Relaxed structures: F-43m CdSe(110) on Ia-3 Tm2O3(110)

6 cells of CdSe(110) on 2 of Tm2O3(110), with [1-1-1] along [001]; the film is strained by −2.1% and −2.1% in the plane and +2.2% along its normal. The learned potential PET-MAD placed the film on the substrate, for up to three pairs of terminations. DFT then relaxed up to 6 Å on each side of the interface, with the rest of the substrate held and the rest of the film rigid, and the same atoms of each slab alone.

The interface (66 Cd, 120 O, 66 Se and 80 Tm atoms), relaxed in r2SCAN+rVV10:
332
Lattice="5.9827 8.4608 0 -11.9654 8.4608 0 0 0 56" pbc="T T F"
O 0.817 4.177 7.066
O -8.184 10.794 7.119
O 0.79 10.794 7.119
O -2.175 12.638 7.066
Tm -7.698 8.677 7.23
Tm 1.276 8.677 7.23
O -2.429 5.836 7.265
O -6.585 6.799 7.288
O 2.389 6.799 7.288
O -5.421 14.296 7.265
Tm 1.495 2.155 7.415
Tm -1.497 10.616 7.415
Tm -4.451 6.399 7.474
Tm 4.523 6.399 7.474
O -0.697 1.856 7.632
Tm -1.257 4.062 7.625
O -3.688 10.317 7.632
Tm -4.248 12.523 7.625
O -9.724 8.464 7.686
O -0.75 8.464 7.686
Tm -7.299 5.228 8.801
Tm 1.675 5.228 8.801
O -5.02 5.115 9.082
Tm -1.66 7.125 9.148
O -3.829 7.646 9.077
O 5.145 7.646 9.077
O -6.838 9.208 9.115
O 2.136 9.208 9.115
O -8.012 13.576 9.082
Tm -4.651 15.586 9.148
Tm -7.668 11.376 9.203
Tm 1.306 11.376 9.203
O 1.999 2.999 9.366
O -2.516 3.315 9.372
O -0.471 5.265 9.354
O -0.993 11.459 9.366
O -5.507 11.776 9.372
O -3.462 13.726 9.354
Tm -1.647 1.216 9.485
Tm -4.638 9.677 9.485
O -9.704 8.374 10.796
O -0.73 8.374 10.796
O -6.992 6.26 10.865
O 1.982 6.26 10.865
Tm -4.69 6.454 10.905
Tm 4.284 6.454 10.905
O -0.456 2.254 11.07
Tm -1.48 4.241 11.134
Tm -7.481 8.455 11.146
Tm 1.493 8.455 11.146
O -3.448 10.715 11.07
Tm -4.471 12.702 11.134
O -2.518 6.208 11.205
O -5.51 14.668 11.205
O -7.979 10.663 11.35
O 0.995 10.663 11.35
Tm -10.263 10.464 11.364
Tm -1.289 10.464 11.364
O -5.25 8.521 11.465
O 3.724 8.521 11.465
Tm -10.272 7.263 12.798
Tm -1.298 7.263 12.798
O -2.535 3.17 12.875
O -5.002 5.47 12.884
O -5.526 11.631 12.875
O -7.993 13.931 12.884
Tm -1.298 1.337 13.04
O -0.456 5.144 12.96
Tm -7.28 5.568 13.04
Tm 1.694 5.568 13.04
Tm -4.289 9.798 13.04
O -3.448 13.605 12.96
O 2.011 3.399 13.12
O -0.981 11.86 13.12
O -8.132 7.684 13.196
O 0.842 7.684 13.196
O -11.123 9.243 13.205
O -2.149 9.243 13.205
Tm -4.685 3.313 13.282
Tm -7.676 11.774 13.282
Tm -1.693 4.37 14.63
O -2.279 6.58 14.636
O -5.141 8.456 14.551
O 3.833 8.456 14.551
Tm -4.685 12.831 14.63
O -5.271 15.041 14.636
O -8.262 10.254 14.787
O 0.712 10.254 14.787
Tm 1.496 2.115 14.872
Tm -4.487 6.346 14.872
Tm 4.487 6.346 14.872
Tm -1.496 10.576 14.872
O -0.712 2.437 14.957
O -3.703 10.898 14.957
O -6.694 6.111 15.108
O 2.28 6.111 15.108
Tm -7.28 8.321 15.114
Tm 1.694 8.321 15.114
O -3.833 4.235 15.193
O -6.825 12.696 15.193
Tm -1.298 0.918 16.461
O 2.149 3.448 16.539
O -0.842 5.007 16.547
Tm -4.289 9.379 16.461
O -0.842 11.909 16.539
O -3.833 13.468 16.547
O -10.985 9.292 16.624
O -2.01 9.292 16.624
Tm -1.694 7.123 16.704
Tm -7.676 11.354 16.704
Tm 1.298 11.354 16.704
Tm -4.685 15.584 16.704
O -8.518 7.547 16.784
O 0.457 7.547 16.784
Tm -7.676 5.428 16.946
Tm 1.298 5.428 16.946
O -3.972 7.221 16.86
O 5.002 7.221 16.86
O -6.439 9.521 16.869
O 2.535 9.521 16.869
O -3.703 4.143 18.215
O -6.694 12.604 18.215
O -0.981 2.071 18.299
Tm 1.298 2.255 18.293
O -3.972 10.532 18.299
Tm -1.694 10.716 18.293
Tm -1.496 4.23 18.535
O -6.439 6.487 18.451
O 2.535 6.487 18.451
Tm -7.478 8.461 18.535
Tm 1.496 8.461 18.535
Tm -4.487 12.691 18.535
O -8.518 10.435 18.62
O 0.457 10.435 18.62
Tm -4.289 6.206 18.778
O -2.01 6.39 18.772
Tm -7.28 14.667 18.778
O -5.002 14.851 18.772
O 0.712 4.318 18.857
O -2.279 12.779 18.857
Tm -7.275 11.52 20.132
Tm 1.682 11.48 20.123
O -8.516 7.387 20.2
O 0.451 7.391 20.209
O -10.969 9.68 20.225
O -2.036 9.729 20.232
Tm -1.295 1.302 20.337
O -6.428 9.383 20.261
O 2.536 9.367 20.282
Tm -7.281 5.56 20.368
Tm 1.709 5.568 20.403
O 5.038 7.625 20.422
Tm -4.297 9.831 20.418
O -2.151 3.454 20.492
O -5.137 4.999 20.523
O -3.954 7.622 20.474
O -8.14 13.501 20.5
Tm -1.699 7.589 20.582
O -5.125 11.941 20.607
Tm -4.677 15.99 20.612
Tm -7.63 8.578 21.94
O -8.31 10.771 21.904
O 0.687 10.819 21.937
O -2.202 12.742 21.933
Tm 1.303 8.602 21.982
O 0.858 4.277 22.089
O -2.173 6.075 22.179
Tm -4.488 6.306 22.246
Tm -10.471 10.554 22.246
O -5.247 14.5 22.209
Tm -1.347 4.063 22.337
Tm 4.469 6.42 22.26
O -6.656 6.637 22.255
O 2.279 6.673 22.3
Tm -1.498 10.65 22.255
O -0.707 1.913 22.365
O -0.867 8.538 22.537
O -9.782 8.454 22.593
O -3.731 10.384 22.551
Tm -4.302 12.566 22.66
O -8.024 13.3 23.528
O -6.629 9.37 23.631
O 2.262 9.313 23.72
O -2.59 3.342 23.812
Tm -7.239 5.136 23.771
O -3.848 7.688 23.763
O 5.226 7.846 23.784
Tm 1.821 5.165 23.851
Tm -1.698 7.251 23.911
Tm -7.696 11.28 23.915
O -4.997 5.078 24.047
Tm 1.28 11.334 23.999
Tm -4.729 15.609 23.966
Tm -1.763 1.288 24.109
O -0.927 11.525 24.113
Tm -4.697 9.592 24.274
O -9.893 11.231 24.264
O -3.344 13.893 24.26
O -5.498 11.707 24.437
O 0.079 6.291 24.674
Cd -4.494 6.401 25.819
Se -6.977 7.307 26.158
Se -2.649 8.432 26.434
Cd -6.055 12.526 26.444
Cd 1.733 2.537 26.504
Se -0.865 2.739 26.512
Cd 0.08 7.505 26.525
Se 3.263 4.67 26.559
Se 1.18 9.916 26.608
Cd -2.85 13.932 26.614
Se -5.217 14.954 26.726
Cd 3.525 9.439 27.551
Se -3.938 5.208 28.378
Se -5.717 10.716 28.427
Cd -7.18 8.465 28.531
Se -2.001 12.232 28.495
Cd -1.485 4.327 28.587
Se -9.644 9.482 28.649
Cd -3.191 9.856 28.592
Cd 0.534 11.532 28.576
Se 0.214 6.324 28.831
Cd 2.719 5.509 28.928
Cd -5.229 15.92 29.143
Se 4.125 7.741 29.292
Cd -6.16 11.926 30.748
Cd -4.282 6.358 30.782
Se -6.783 7.226 30.844
Se 0.994 10.143 30.828
Cd -2.224 13.469 30.845
Se -0.865 3.04 30.858
Cd -0.341 7.869 30.905
Se -2.861 8.596 30.883
Cd -10.327 10.674 30.901
Se -4.758 14.163 30.997
Se -8.669 12.683 31.085
Cd 3.488 9.486 31.151
Cd -1.31 4.338 33.106
Se -3.821 5.096 33.105
Cd 2.679 5.748 33.106
Se 0.167 6.506 33.105
Se 4.156 7.916 33.105
Cd -7.293 8.568 33.106
Se -9.804 9.326 33.105
Cd -3.304 9.978 33.106
Se -5.815 10.736 33.105
Cd 0.684 11.388 33.106
Se -1.827 12.147 33.105
Cd -5.298 15.619 33.106
Se -0.83 2.981 35.313
Cd -4.301 6.453 35.313
Se -6.812 7.211 35.313
Cd -0.313 7.863 35.313
Se -2.824 8.621 35.313
Cd 3.676 9.273 35.313
Se 1.164 10.031 35.313
Cd -10.284 10.683 35.313
Cd -6.296 12.093 35.313
Se -8.807 12.852 35.313
Cd -2.307 13.504 35.313
Se -4.818 14.262 35.313
Cd -1.31 4.338 37.521
Se -3.821 5.096 37.521
Cd 2.679 5.748 37.521
Se 0.167 6.506 37.521
Se 4.156 7.916 37.521
Cd -7.293 8.568 37.521
Se -9.804 9.326 37.521
Cd -3.304 9.978 37.521
Se -5.815 10.736 37.521
Cd 0.684 11.388 37.521
Se -1.827 12.147 37.521
Cd -5.298 15.619 37.521
Se -0.83 2.981 39.729
Cd -4.301 6.453 39.729
Se -6.812 7.211 39.729
Cd -0.313 7.863 39.729
Se -2.824 8.621 39.729
Cd 3.676 9.273 39.729
Se 1.164 10.031 39.729
Cd -10.284 10.683 39.729
Cd -6.296 12.093 39.729
Se -8.807 12.852 39.729
Cd -2.307 13.504 39.729
Se -4.818 14.262 39.729
Cd -1.31 4.338 41.937
Se -3.821 5.096 41.936
Cd 2.679 5.748 41.937
Se 0.167 6.506 41.936
Se 4.156 7.916 41.936
Cd -7.293 8.568 41.937
Se -9.804 9.326 41.936
Cd -3.304 9.978 41.937
Se -5.815 10.736 41.936
Cd 0.684 11.388 41.937
Se -1.827 12.147 41.936
Cd -5.298 15.619 41.937
Cd -4.31 6.501 44.087
Cd -0.322 7.911 44.087
Cd 3.667 9.321 44.087
Cd -10.293 10.732 44.087
Cd -6.304 12.142 44.087
Cd -2.316 13.552 44.087
Se -0.839 3.032 44.183
Se -6.822 7.262 44.183
Se -2.833 8.672 44.183
Se 1.155 10.082 44.183
Se -8.816 12.903 44.183
Se -4.827 14.313 44.183
Se -3.806 5.103 46.27
Se 0.182 6.513 46.27
Se 4.171 7.923 46.27
Se -9.789 9.334 46.27
Se -5.8 10.744 46.27
Se -1.812 12.154 46.27
Cd -1.294 4.341 46.479
Cd 2.695 5.751 46.479
Cd -7.276 8.571 46.479
Cd -3.288 9.981 46.479
Cd 0.701 11.392 46.479
Cd -5.282 15.622 46.479
Cd 1.541 2.674 47.999
Cd -4.442 6.904 47.999
Cd -0.453 8.314 47.999
Cd 3.535 9.724 47.999
Cd -6.436 12.544 47.999
Cd -2.448 13.955 47.999
Se -0.869 3.144 48.76
Se 3.119 4.554 48.76
Se -6.852 7.375 48.76
Se -2.864 8.785 48.76
Se 1.125 10.195 48.76
Se -4.858 14.425 48.76

The strained slab of F-43m CdSe(110) alone (66 Cd and 66 Se atoms), relaxed in r2SCAN+rVV10:
132
Lattice="5.9827 8.4608 0 -11.9654 8.4608 0 0 0 35.84" pbc="T T F"
Se -0.893 3.142 6.68
Se 3.095 4.552 6.682
Se -6.875 7.375 6.681
Se -2.889 8.783 6.681
Se 1.102 10.192 6.681
Se -4.881 14.425 6.681
Cd 1.516 2.67 7.439
Cd -4.467 6.901 7.439
Cd -0.479 8.312 7.441
Cd 3.511 9.721 7.438
Cd -6.461 12.543 7.441
Cd -2.472 13.953 7.44
Cd -1.316 4.34 8.964
Cd 2.672 5.75 8.964
Cd -7.299 8.57 8.964
Cd -3.311 9.98 8.964
Cd 0.678 11.39 8.964
Cd -5.305 15.622 8.964
Se -3.83 5.102 9.17
Se 0.158 6.513 9.17
Se 4.147 7.923 9.169
Se -9.812 9.333 9.169
Se -5.825 10.743 9.17
Se -1.836 12.152 9.17
Se -0.852 3.032 11.256
Se 3.136 4.442 11.256
Se -6.834 7.262 11.257
Se -2.846 8.672 11.256
Se 1.142 10.083 11.256
Se -4.84 14.313 11.256
Cd -4.32 6.5 11.354
Cd -0.332 7.911 11.354
Cd 3.657 9.321 11.354
Cd -10.303 10.731 11.354
Cd -6.314 12.141 11.354
Cd -2.326 13.551 11.354
Cd -1.317 4.339 13.505
Se -3.828 5.097 13.505
Cd 2.672 5.749 13.505
Se 0.161 6.507 13.505
Se 4.149 7.917 13.505
Cd -7.299 8.569 13.505
Se -9.81 9.327 13.505
Cd -3.311 9.979 13.505
Se -5.822 10.737 13.505
Cd 0.678 11.389 13.505
Se -1.834 12.148 13.505
Cd -5.305 15.62 13.505
Se -0.836 2.982 15.712
Cd -4.308 6.454 15.713
Se -6.819 7.212 15.712
Cd -0.319 7.864 15.713
Se -2.831 8.622 15.712
Cd 3.669 9.274 15.713
Se 1.158 10.032 15.712
Cd -10.291 10.684 15.713
Cd -6.302 12.094 15.713
Se -8.813 12.853 15.712
Cd -2.314 13.505 15.713
Se -4.825 14.263 15.712
Cd -1.317 4.339 17.921
Se -3.828 5.097 17.92
Cd 2.672 5.749 17.921
Se 0.161 6.507 17.92
Se 4.149 7.917 17.92
Cd -7.299 8.569 17.921
Se -9.81 9.327 17.92
Cd -3.311 9.979 17.921
Se -5.822 10.737 17.92
Cd 0.678 11.389 17.921
Se -1.834 12.148 17.92
Cd -5.305 15.62 17.921
Se -0.836 2.982 20.128
Cd -4.308 6.454 20.128
Se -6.819 7.212 20.128
Cd -0.319 7.864 20.128
Se -2.831 8.622 20.128
Cd 3.669 9.274 20.128
Se 1.158 10.032 20.128
Cd -10.291 10.684 20.128
Cd -6.302 12.094 20.128
Se -8.813 12.853 20.128
Cd -2.314 13.505 20.128
Se -4.825 14.263 20.128
Cd -1.317 4.339 22.336
Se -3.828 5.097 22.336
Cd 2.672 5.749 22.336
Se 0.161 6.507 22.336
Se 4.149 7.917 22.336
Cd -7.299 8.569 22.336
Se -9.81 9.327 22.336
Cd -3.311 9.979 22.336
Se -5.822 10.737 22.336
Cd 0.678 11.389 22.336
Se -1.834 12.148 22.336
Cd -5.305 15.62 22.336
Cd -4.317 6.502 24.487
Cd -0.328 7.912 24.487
Cd 3.66 9.322 24.487
Cd -10.299 10.732 24.487
Cd -6.311 12.143 24.487
Cd -2.322 13.553 24.487
Se -0.845 3.033 24.582
Se 3.143 4.443 24.582
Se -6.828 7.263 24.582
Se -2.84 8.673 24.582
Se 1.149 10.083 24.582
Se -4.834 14.314 24.582
Se -3.813 5.104 26.669
Se 0.176 6.514 26.669
Se 4.164 7.924 26.669
Se -9.795 9.335 26.669
Se -5.807 10.745 26.669
Se -1.818 12.155 26.669
Cd -1.3 4.342 26.878
Cd 2.688 5.752 26.878
Cd -7.283 8.572 26.878
Cd -3.294 9.982 26.878
Cd 0.694 11.392 26.878
Cd -5.289 15.623 26.878
Cd 1.534 2.674 28.398
Cd -4.448 6.905 28.398
Cd -0.46 8.315 28.398
Cd 3.529 9.725 28.398
Cd -6.443 12.545 28.398
Cd -2.454 13.956 28.398
Se -0.876 3.145 29.16
Se 3.112 4.555 29.16
Se -6.859 7.375 29.16
Se -2.87 8.786 29.16
Se 1.118 10.196 29.16
Se -4.865 14.426 29.16

The interface (66 Cd, 120 O, 66 Se and 80 Tm atoms), relaxed in r2SCAN+rVV10:
332
Lattice="5.9827 8.4608 0 -11.9654 8.4608 0 0 0 56" pbc="T T F"
O -3.689 7.803 7.129
O 5.285 7.803 7.129
O -5.137 5.029 7.186
Tm 1.668 5.014 7.159
O -6.941 9.199 7.157
O 2.033 9.199 7.157
O -8.128 13.489 7.186
Tm -1.323 13.475 7.159
O -0.47 5.386 7.335
O -3.462 13.846 7.335
Tm -1.702 7.145 7.41
Tm -7.704 11.302 7.365
Tm 1.27 11.302 7.365
Tm -4.693 15.605 7.41
O 1.955 2.964 7.47
O -2.62 3.212 7.545
O -1.036 11.425 7.47
O -5.611 11.673 7.545
Tm -4.797 9.613 7.582
Tm 4.177 9.613 7.582
Tm -4.68 6.427 8.79
Tm 4.294 6.427 8.79
O -9.728 8.384 8.84
O -0.754 8.384 8.84
O -7.016 6.209 8.938
O 1.958 6.209 8.938
O -0.494 2.21 9.106
Tm -1.48 4.199 9.073
Tm -7.505 8.436 9.143
Tm 1.469 8.436 9.143
O -3.485 10.671 9.106
Tm -4.471 12.66 9.073
O -2.508 6.216 9.204
O -5.5 14.677 9.204
Tm -10.314 10.462 9.44
Tm -1.34 10.462 9.44
O -8.007 10.636 9.434
O 0.967 10.636 9.434
O -5.294 8.523 9.464
O 3.68 8.523 9.464
Tm -1.324 7.247 10.848
Tm -4.316 15.708 10.848
O -2.515 3.179 10.906
O -4.966 5.509 10.882
O -5.506 11.639 10.906
O -7.957 13.97 10.882
O -0.474 5.143 10.982
O -3.466 13.604 10.982
Tm -1.331 1.317 11.064
Tm -7.275 5.575 11.089
Tm 1.699 5.575 11.089
Tm -4.322 9.778 11.064
O 2.008 3.395 11.173
O -8.143 7.704 11.225
O 0.832 7.704 11.225
O -11.14 9.246 11.248
O -2.165 9.246 11.248
O -0.984 11.856 11.173
Tm -4.669 3.314 11.313
Tm -7.66 11.775 11.313
Tm -1.693 4.37 12.738
O -2.279 6.58 12.744
O -5.141 8.456 12.659
O 3.833 8.456 12.659
Tm -4.685 12.831 12.738
O -5.271 15.041 12.744
O -8.262 10.254 12.895
O 0.712 10.254 12.895
Tm 1.496 2.115 12.98
Tm -4.487 6.346 12.98
Tm 4.487 6.346 12.98
Tm -1.496 10.576 12.98
O -0.712 2.437 13.065
O -3.703 10.898 13.065
O -6.694 6.111 13.216
O 2.28 6.111 13.216
Tm -7.28 8.321 13.222
Tm 1.694 8.321 13.222
O -3.833 4.235 13.301
O -6.825 12.696 13.301
Tm -1.298 0.918 14.569
O 2.149 3.448 14.647
Tm -4.289 9.379 14.569
O -0.842 11.909 14.647
O -0.842 5.007 14.655
O -10.985 9.292 14.732
O -2.01 9.292 14.732
O -3.833 13.468 14.655
Tm -1.694 7.123 14.812
Tm -7.676 11.354 14.812
Tm 1.298 11.354 14.812
Tm -4.685 15.584 14.812
O -8.518 7.547 14.892
O 0.457 7.547 14.892
O -3.972 7.221 14.968
O 5.002 7.221 14.968
O -6.439 9.521 14.977
O 2.535 9.521 14.977
Tm -7.676 5.428 15.054
Tm 1.298 5.428 15.054
O -3.703 4.143 16.323
O -6.694 12.604 16.323
O -0.981 2.071 16.407
Tm 1.298 2.255 16.401
O -3.972 10.532 16.407
Tm -1.694 10.716 16.401
Tm -1.496 4.23 16.644
O -6.439 6.487 16.559
O 2.535 6.487 16.559
Tm -7.478 8.461 16.644
Tm 1.496 8.461 16.644
Tm -4.487 12.691 16.644
O -8.518 10.435 16.729
O 0.457 10.435 16.729
Tm -4.289 6.206 16.886
O -2.01 6.39 16.88
Tm -7.28 14.667 16.886
O -5.002 14.851 16.88
O 0.712 4.318 16.965
O -2.279 12.779 16.965
Tm -4.289 3.033 18.233
Tm -7.28 11.494 18.233
O -8.518 7.4 18.311
O 0.457 7.4 18.311
O -10.985 9.701 18.319
O -2.01 9.701 18.319
O -6.439 9.374 18.396
O 2.535 9.374 18.396
Tm -1.298 1.337 18.476
Tm -7.28 5.568 18.476
Tm 1.694 5.568 18.476
Tm -4.289 9.798 18.476
O -2.149 3.453 18.632
O -5.141 5.012 18.64
O -3.972 7.63 18.555
O 5.002 7.63 18.555
O -5.141 11.914 18.632
O -8.132 13.473 18.64
Tm -10.668 7.543 18.718
Tm -1.693 7.543 18.718
O 0.838 4.226 19.989
Tm -7.703 8.604 20.05
O -2.138 12.709 20.025
Tm 1.31 8.617 20.081
O -8.277 10.821 20.074
O 0.73 10.818 20.085
O -2.276 6.03 20.24
O -5.268 14.479 20.238
Tm -4.48 6.353 20.314
Tm -10.467 10.558 20.318
Tm -1.487 10.577 20.299
Tm -7.475 14.802 20.279
O -6.699 6.672 20.429
O 2.288 6.681 20.361
Tm -1.275 4.104 20.521
O -3.701 10.336 20.52
Tm -4.275 12.541 20.529
O -0.71 1.898 20.565
O -9.841 8.444 20.583
O -0.836 8.469 20.623
Tm 1.723 5.2 21.904
O -6.86 9.271 21.941
Tm -7.259 5.158 21.956
O -3.814 7.651 22.022
O 5.102 7.688 21.969
O 2.22 9.303 21.998
O -8.009 13.524 22
O -5.01 5.114 22.103
Tm -7.665 11.382 22.142
Tm -1.658 7.155 22.208
Tm 1.312 11.39 22.194
O -5.519 11.78 22.213
Tm -4.726 15.573 22.203
O 2.005 2.998 22.341
O -2.463 3.348 22.298
O -0.45 5.286 22.313
O -0.938 11.472 22.257
O -3.43 13.766 22.342
Tm -4.659 9.655 22.437
Tm -1.65 1.225 22.456
O -9.701 8.582 23.364
O 2.055 6.492 23.541
Tm 4.255 6.56 23.618
O -0.676 8.458 23.59
O -3.337 10.811 23.631
Tm -4.645 6.566 23.728
Tm -7.492 8.472 23.81
Tm -4.443 12.686 23.834
Tm -1.454 4.284 23.861
Tm 1.518 8.525 23.947
O -5.692 14.404 23.93
O -6.954 6.25 23.953
O -2.526 6.141 24.059
O -5.396 8.498 24.144
Tm -1.267 10.389 24.059
O 0.874 10.646 24.144
O -0.409 2.357 24.162
Tm -10.184 10.417 24.158
O -7.92 10.624 24.22
O 3.793 8.597 24.257
Cd -1.718 1.568 25.946
Cd -7.553 6.221 26.136
Se 2.461 4.248 26.225
Se -3.186 3.971 26.25
Se -3.188 8.727 26.286
Cd -2.124 6.389 26.39
Se -3.049 12.558 26.427
Se -9.09 8.412 26.477
Cd -7.758 10.735 26.476
Se 2.209 8.509 26.801
Cd 3.56 6.4 27.187
Cd -1.841 10.47 27.522
Se -0.345 1.917 28.363
Se -6.067 6.243 28.402
Cd 1.113 4.09 28.508
Cd -4.672 8.465 28.453
Cd -4.626 12.739 28.54
Cd -4.325 4.224 28.557
Se -0.453 6.228 28.552
Se -6.19 10.626 28.564
Se -6.231 14.806 28.597
Cd -10.543 8.461 28.65
Cd 1.03 8.313 29.083
Se -0.031 10.71 29.207
Cd -1.571 2.005 30.712
Se 2.645 4.147 30.724
Cd -7.465 6.312 30.675
Cd 4.332 6.165 30.838
Se -3.313 8.417 30.771
Cd -7.656 10.563 30.793
Se -3.262 12.802 30.805
Se -3.133 4.128 30.893
Cd -1.708 6.318 30.856
Se 2.859 8.341 30.944
Se -9.125 8.378 30.855
Cd -1.918 10.6 31.062
Se -0.232 2.059 33.029
Cd -4.662 4.175 33.029
Cd 1.32 4.175 33.029
Se -6.214 6.289 33.029
Se -0.232 6.289 33.029
Cd -10.645 8.405 33.029
Cd -4.662 8.405 33.029
Cd 1.32 8.405 33.029
Se -6.214 10.52 33.029
Se -0.232 10.52 33.029
Cd -4.662 12.635 33.029
Se -6.214 14.75 33.029
Cd -1.671 2.059 35.237
Se -3.223 4.174 35.237
Se 2.76 4.174 35.237
Cd -7.654 6.29 35.237
Cd -1.671 6.29 35.237
Cd 4.312 6.29 35.237
Se -9.206 8.405 35.237
Se -3.223 8.405 35.237
Se 2.76 8.405 35.237
Cd -7.654 10.52 35.237
Cd -1.671 10.52 35.237
Se -3.223 12.635 35.237
Se -0.232 2.059 37.444
Cd -4.662 4.175 37.445
Cd 1.32 4.175 37.445
Se -6.214 6.289 37.444
Se -0.232 6.289 37.444
Cd -10.645 8.405 37.445
Cd -4.662 8.405 37.445
Cd 1.32 8.405 37.445
Se -6.214 10.52 37.444
Se -0.232 10.52 37.444
Cd -4.662 12.635 37.445
Se -6.214 14.75 37.444
Cd -1.671 2.059 39.653
Se -3.223 4.174 39.652
Se 2.76 4.174 39.652
Cd -7.654 6.29 39.653
Cd -1.671 6.29 39.653
Cd 4.312 6.29 39.653
Se -9.206 8.405 39.652
Se -3.223 8.405 39.652
Se 2.76 8.405 39.652
Cd -7.654 10.52 39.653
Cd -1.671 10.52 39.653
Se -3.223 12.635 39.652
Se -0.232 2.059 41.86
Cd -4.662 4.175 41.861
Cd 1.32 4.175 41.861
Se -6.214 6.289 41.86
Se -0.232 6.289 41.86
Cd -10.645 8.405 41.861
Cd -4.662 8.405 41.861
Cd 1.32 8.405 41.861
Se -6.214 10.52 41.86
Se -0.232 10.52 41.86
Cd -4.662 12.635 41.861
Se -6.214 14.75 41.86
Cd -1.719 2.052 44.011
Cd -7.702 6.282 44.011
Cd -1.719 6.282 44.011
Cd 4.263 6.282 44.011
Cd -7.702 10.512 44.011
Cd -1.719 10.512 44.011
Se -3.274 4.166 44.106
Se 2.709 4.166 44.106
Se -9.257 8.396 44.106
Se -3.274 8.396 44.106
Se 2.709 8.396 44.106
Se -3.274 12.627 44.106
Se -0.233 2.042 46.194
Se -6.216 6.273 46.194
Se -0.233 6.273 46.194
Se -6.216 10.503 46.194
Se -0.233 10.503 46.194
Se -6.216 14.734 46.194
Cd -4.66 4.158 46.402
Cd 1.323 4.158 46.402
Cd -10.643 8.388 46.402
Cd -4.66 8.388 46.402
Cd 1.323 8.388 46.402
Cd -4.66 12.619 46.402
Cd -2.143 2.041 47.922
Cd -8.126 6.272 47.922
Cd -2.143 6.272 47.922
Cd 3.84 6.272 47.922
Cd -8.126 10.502 47.922
Cd -2.143 10.502 47.922
Se -3.39 4.157 48.684
Se 2.592 4.157 48.684
Se -9.373 8.387 48.684
Se -3.39 8.387 48.684
Se 2.592 8.387 48.684
Se -3.39 12.618 48.684
